Relaxed structures: Fd-3m YNi2(111) on Fm-3m Pt(111)

1 cell of YNi2(111) on 3 of Pt(111), with [1-10] along [1-21]; the film is strained by −4.0% and −4.0% in the plane and +3.3% along its normal. The learned potential PET-MAD placed the film on the substrate, for up to three pairs of terminations. DFT then relaxed up to 6 Å on each side of the interface, with the rest of the substrate held and the rest of the film rigid, and the same atoms of each slab alone.

The interface (12 Ni, 18 Pt and 6 Y atoms), relaxed in r2SCAN+rVV10:
36
Lattice="0 4.8199 0 -4.1741 -2.4099 0 0 0 40.32" pbc="T T F"
Pt -2.781 -1.602 7.454
Pt -4.172 0.808 7.454
Pt -1.389 0.808 7.454
Pt -4.173 -0.803 9.745
Pt -1.391 -0.803 9.745
Pt -2.782 1.607 9.745
Pt -2.783 0 11.997
Pt 0 0 11.997
Pt -1.391 2.41 11.997
Pt -4.159 0.799 14.231
Pt -1.377 0.785 14.237
Pt -2.757 3.203 14.237
Pt -4.153 -0.813 16.464
Pt -2.763 1.591 16.502
Pt -1.37 4.003 16.534
Pt -2.819 0.013 18.827
Pt -1.375 2.333 18.825
Pt -4.102 2.443 18.816
Ni -4.153 -0.816 20.918
Y -1.365 4.006 21.073
Ni -3.456 0.399 22.899
Ni -1.372 1.589 22.903
Ni -3.446 2.799 22.901
Y -1.369 4.004 24.331
Ni -2.76 1.595 24.994
Y -4.15 -0.813 25.53
Ni -2.065 0.387 27.096
Ni -4.152 1.594 27.094
Ni -2.066 2.797 27.094
Y -4.153 -0.817 28.627
Ni -1.369 4.003 29.178
Y -2.76 1.593 29.779
Ni -2.761 -0.819 31.297
Ni -0.674 0.384 31.295
Ni -0.673 2.797 31.296
Y -2.751 1.591 32.865

The strained slab of Fd-3m YNi2(111) alone (12 Ni and 6 Y atoms), relaxed in r2SCAN+rVV10:
18
Lattice="0 4.8199 0 -4.1741 -2.4099 0 0 0 25.6" pbc="T T F"
Ni -4.159 -0.812 6.873
Y -1.374 4.011 6.901
Ni -3.46 0.399 8.749
Ni -1.385 1.595 8.748
Ni -3.462 2.794 8.748
Y -1.379 4.005 10.184
Ni -2.768 1.599 10.838
Y -4.159 -0.811 11.385
Ni -2.073 0.39 12.939
Ni -4.16 1.597 12.938
Ni -2.074 2.8 12.938
Y -4.161 -0.814 14.47
Ni -1.378 4.006 15.022
Y -2.768 1.597 15.622
Ni -2.769 -0.815 17.141
Ni -0.682 0.388 17.138
Ni -0.681 2.801 17.139
Y -2.76 1.594 18.708

The interface (12 Ni, 18 Pt and 6 Y atoms), relaxed in r2SCAN+rVV10:
36
Lattice="0 4.8199 0 -4.1741 -2.4099 0 0 0 38.4" pbc="T T F"
Pt -2.781 -1.602 7.139
Pt -4.172 0.808 7.139
Pt -1.389 0.808 7.139
Pt -4.173 -0.803 9.43
Pt -1.391 -0.803 9.43
Pt -2.782 1.607 9.43
Pt -2.783 0 11.682
Pt 0 0 11.682
Pt -1.391 2.41 11.682
Pt -4.171 0.795 13.922
Pt -1.373 0.784 13.929
Pt -2.762 3.217 13.928
Pt -4.17 -0.802 16.192
Pt -2.782 1.603 16.152
Pt -1.387 4.015 16.255
Pt -4.065 -2.335 18.532
Pt -2.888 0.066 18.538
Pt -1.405 2.283 18.528
Y -1.382 4.011 20.554
Ni -2.777 1.604 20.746
Y -4.166 -0.805 21.352
Ni -2.091 0.409 22.998
Ni -4.151 1.597 22.998
Ni -2.094 2.783 22.994
Y -4.167 -0.813 24.505
Ni -1.384 4.006 25.084
Y -2.776 1.597 25.694
Ni -2.772 -0.816 27.212
Ni -0.694 0.382 27.211
Ni -0.693 2.803 27.212
Y -2.777 1.593 28.774
Ni -4.169 -0.817 29.261
Y -1.385 4.003 30.123
Ni -3.472 0.39 31.289
Ni -1.388 1.591 31.288
Ni -3.472 2.794 31.289

The strained slab of Fd-3m YNi2(111) alone (12 Ni and 6 Y atoms), relaxed in r2SCAN+rVV10:
18
Lattice="0 4.8199 0 -4.1741 -2.4099 0 0 0 25.6" pbc="T T F"
Y -1.374 4.008 7.07
Ni -2.765 1.599 8.044
Y -4.154 -0.808 8.599
Ni -2.062 0.374 10.094
Ni -2.063 2.814 10.093
Ni -0.003 4.005 10.094
Y -4.159 -0.815 11.662
Ni -1.377 4.005 12.25
Y -2.767 1.596 12.78
Ni -2.762 -0.814 14.347
Ni -0.684 0.384 14.346
Ni -0.684 2.805 14.347
Y -2.767 1.595 15.91
Ni -4.159 -0.816 16.396
Y -1.375 4.005 17.259
Ni -3.462 0.391 18.424
Ni -1.379 1.593 18.424
Ni -3.462 2.796 18.425

The interface (12 Ni, 18 Pt and 6 Y atoms), relaxed in r2SCAN+rVV10:
36
Lattice="0 4.8199 0 -4.1741 -2.4099 0 0 0 40.32" pbc="T T F"
Pt -2.781 -1.602 7.313
Pt -4.172 0.808 7.313
Pt -1.389 0.808 7.313
Pt -4.173 -0.803 9.604
Pt -1.391 -0.803 9.604
Pt -2.782 1.607 9.604
Pt -2.783 0 11.856
Pt 0 0 11.856
Pt -1.391 2.41 11.856
Pt -4.16 0.793 14.092
Pt -1.372 0.803 14.092
Pt -2.773 3.212 14.086
Pt -2.762 1.608 16.337
Pt -1.373 4.012 16.336
Pt -4.154 -0.806 16.38
Pt -2.718 0.04 18.672
Pt -4.165 2.354 18.678
Pt -1.426 2.443 18.685
Y -4.148 -0.789 20.898
Ni -2.062 0.43 22.848
Ni -4.143 1.624 22.847
Ni -2.067 2.831 22.84
Y -4.151 -0.783 24.221
Ni -1.367 -0.781 24.892
Y -2.759 1.629 25.479
Ni -2.76 -0.781 27.012
Ni -0.673 0.422 27.012
Ni -0.672 2.832 27.014
Y -2.761 1.628 28.57
Ni -4.152 -0.781 29.081
Y -1.369 -0.781 29.746
Ni -3.463 -1.975 31.181
Ni -3.464 0.412 31.182
Ni -1.356 1.629 31.18
Y -1.37 -0.78 33.024
Ni -2.754 1.632 33.055

The strained slab of Fd-3m YNi2(111) alone (12 Ni and 6 Y atoms), relaxed in r2SCAN+rVV10:
18
Lattice="0 4.8199 0 -4.1741 -2.4099 0 0 0 25.6" pbc="T T F"
Y -4.157 -0.78 6.878
Ni -2.074 0.428 8.448
Ni -4.152 1.627 8.448
Ni -2.075 2.825 8.458
Y -4.155 -0.777 9.962
Ni -1.37 -0.773 10.536
Y -2.762 1.636 11.129
Ni -2.762 -0.774 12.66
Ni -0.676 0.429 12.66
Ni -0.675 2.839 12.661
Y -2.763 1.635 14.217
Ni -4.154 -0.775 14.728
Y -1.372 -0.774 15.393
Ni -3.466 -1.968 16.829
Ni -3.466 0.419 16.83
Ni -1.359 1.636 16.828
Y -1.373 -0.773 18.672
Ni -2.757 1.638 18.703
